Relaxed structures from a DFT study of NH3 adsorbed on Al/Co-terminated CoAl(110)

They can include metastable forms and reference structures, such as a clean host or a free molecule. Learned potentials proposed many of the starting structures, and made any amorphous part.

A slab (Al32Co32H3N), relaxed in rev-vdW-DF2 with the first 32 atoms held:
68
Lattice="9.8332 0 0 -3.2777 9.2708 0 0 0 22.5" pbc="T T F"
Al 0 0 6
Co 2.458 0 6
Al 4.917 0 6
Co 7.375 0 6
Co -0.819 2.318 6
Al 1.639 2.318 6
Co 4.097 2.318 6
Al 6.555 2.318 6
Al -1.639 4.635 6
Co 0.819 4.635 6
Al 3.278 4.635 6
Co 5.736 4.635 6
Co -2.458 6.953 6
Al 0 6.953 6
Co 2.458 6.953 6
Al 4.917 6.953 6
Co 0.819 1.159 8.007
Al 3.278 1.159 8.007
Co 5.736 1.159 8.007
Al 8.194 1.159 8.007
Al 0 3.477 8.007
Co 2.458 3.477 8.007
Al 4.917 3.477 8.007
Co 7.375 3.477 8.007
Co -0.819 5.794 8.007
Al 1.639 5.794 8.007
Co 4.097 5.794 8.007
Al 6.555 5.794 8.007
Al -1.639 8.112 8.007
Co 0.819 8.112 8.007
Al 3.278 8.112 8.007
Co 5.736 8.112 8.007
Al 4.916 0 10.016
Co 7.372 0.002 9.995
Co 4.077 2.332 10.006
Al 6.555 2.318 10.016
Co 9.013 2.312 9.989
Al -1.639 4.635 10.016
Co 0.838 4.622 10.004
Co 5.737 4.64 9.991
Co -2.455 6.951 9.996
Al 0 6.954 10.016
Co 2.463 6.956 9.989
Al 4.921 6.959 10.015
Co -0.824 9.269 9.991
Al 6.551 9.264 10.015
Al 1.639 2.319 10.054
Al 3.276 4.634 10.054
Co 0.796 1.122 11.943
Co 5.73 1.163 11.936
Co 7.374 3.476 11.944
Co -0.809 5.787 11.937
Co 4.124 5.829 11.943
Co 0.82 8.112 11.944
Co 5.737 8.111 11.947
Al 3.279 1.13 12.074
Al 8.181 1.151 12.146
Al -0.03 3.465 12.07
Co 2.457 3.476 12.128
Al 4.944 3.485 12.074
Al 1.641 5.826 12.069
Al 6.571 5.8 12.148
Al -1.639 8.095 12.148
Al 3.28 8.127 12.146
N 2.41 3.504 14.189
H 2.268 2.56 14.564
H 3.286 3.872 14.575
H 1.652 4.09 14.555

A slab (Al32Co32H3N), relaxed in rev-vdW-DF2 with the first 32 atoms held:
68
Lattice="9.8332 0 0 -3.2777 9.2708 0 0 0 22.5" pbc="T T F"
Al 0 0 6
Co 2.458 0 6
Al 4.917 0 6
Co 7.375 0 6
Co -0.819 2.318 6
Al 1.639 2.318 6
Co 4.097 2.318 6
Al 6.555 2.318 6
Al -1.639 4.635 6
Co 0.819 4.635 6
Al 3.278 4.635 6
Co 5.736 4.635 6
Co -2.458 6.953 6
Al 0 6.953 6
Co 2.458 6.953 6
Al 4.917 6.953 6
Co 0.819 1.159 8.007
Al 3.278 1.159 8.007
Co 5.736 1.159 8.007
Al 8.194 1.159 8.007
Al 0 3.477 8.007
Co 2.458 3.477 8.007
Al 4.917 3.477 8.007
Co 7.375 3.477 8.007
Co -0.819 5.794 8.007
Al 1.639 5.794 8.007
Co 4.097 5.794 8.007
Al 6.555 5.794 8.007
Al -1.639 8.112 8.007
Co 0.819 8.112 8.007
Al 3.278 8.112 8.007
Co 5.736 8.112 8.007
Al 0 0 10.019
Co 2.456 0.002 9.994
Al 4.919 0.001 10.011
Co 7.376 0.002 9.999
Al 1.637 2.317 10.012
Co 4.099 2.315 9.994
Al 6.555 2.318 10.02
Co 9.013 2.316 9.999
Al -1.639 4.633 10.011
Co 0.826 4.645 10.019
Al 3.278 4.635 10.019
Co 5.739 4.634 9.994
Co 2.451 6.943 10.02
Al 0 6.953 10.019
Al 4.916 6.956 10.011
Co 7.372 6.954 9.994
Co 0.823 1.157 11.941
Co 5.731 1.159 11.942
Co 2.452 3.471 11.926
Co 7.373 3.481 11.941
Co -0.824 5.786 11.925
Co 4.101 5.802 11.924
Co 0.825 8.12 11.924
Co 5.739 8.109 11.941
Al 3.277 1.159 12.139
Al 8.194 1.159 12.139
Al -0.002 3.472 12.124
Al 4.911 3.481 12.132
Al 6.555 5.795 12.139
Al -1.632 8.107 12.132
Al 3.282 8.117 12.125
Al 1.637 5.794 12.369
N 1.647 5.834 14.482
H 2.582 5.609 14.842
H 1.382 6.768 14.818
H 0.98 5.155 14.867
